Relaxed surfaces of TiAl (P4/mmm)

Miller indices refer to the conventional cell with roughly a = 2.8 Å, c = 4.1 Å. A slab's termination, or an adsorbate's site, needn't be the most stable one. Unless it was free, the lattice is the bulk crystal's, which may come from another functional.

A (101) slab (7 Al and 7 Ti atoms), relaxed in r2SCAN:
14
Lattice="2.812 0 0 0 4.9398 0 0 0 28.5716" pbc="T T F"
Al 1.406 0.789 7.31
Ti 0 3.273 7.428
Ti 0 1.707 9.681
Al 1.406 4.178 9.659
Ti 0 0.116 11.971
Al 1.406 2.587 11.981
Al 1.406 1.007 14.286
Ti 0 3.477 14.286
Ti 0 1.897 16.601
Al 1.406 4.366 16.59
Ti 0 0.306 18.891
Al 1.406 2.775 18.913
Ti 0 3.681 21.143
Al 1.406 1.224 21.261

A (110) slab (8 Al and 8 Ti atoms), relaxed in r2SCAN:
16
Lattice="3.9768 0 0 0 4.0613 0 0 0 28.6189" pbc="T T F"
Ti 0 0 7.393
Al 1.988 2.031 7.383
Al 0 2.031 9.305
Ti 1.988 0 9.355
Ti 0 0 11.334
Al 1.988 2.031 11.332
Ti 1.988 0 13.313
Al 0 2.031 13.321
Ti 0 0 15.306
Al 1.988 2.031 15.298
Ti 1.988 0 17.285
Al 0 2.031 17.287
Ti 0 0 19.264
Al 1.988 2.031 19.314
Ti 1.988 0 21.225
Al 0 2.031 21.236

A (001) slab (4 Al and 4 Ti atoms), relaxed in r2SCAN with the first 4 atoms held:
8
Lattice="2.812 0 0 0 2.812 0 0 0 28.9146" pbc="T T F"
Ti 0 0 11.411
Al 1.406 1.406 13.442
Ti 0 0 15.473
Al 1.406 1.406 17.503
Ti 0 0 7.414
Al 1.406 1.406 9.357
Ti 0 0 19.572
Al 1.406 1.406 21.452

A (100) slab (12 Al and 12 Ti atoms), relaxed in r2SCAN:
24
Lattice="2.812 0 0 0 8.1226 0 0 0 31.5722" pbc="T T F"
Al 1.406 6.092 7.467
Ti 0 4.079 8.806
Ti 0 8.105 8.806
Al 1.406 2.031 10.136
Al 1.406 6.092 10.172
Ti 0 0.002 11.58
Ti 0 4.06 11.58
Al 1.406 2.031 12.974
Al 1.406 6.092 12.986
Ti 0 0.003 14.383
Ti 0 4.059 14.383
Al 1.406 2.031 15.785
Al 1.406 6.092 15.787
Ti 0 4.064 17.19
Ti 0 8.12 17.19
Al 1.406 2.031 18.586
Al 1.406 6.092 18.599
Ti 0 4.063 19.992
Ti 0 8.121 19.992
Al 1.406 2.031 21.401
Al 1.406 6.092 21.436
Ti 0 0.018 22.766
Ti 0 4.044 22.766
Al 1.406 2.031 24.105
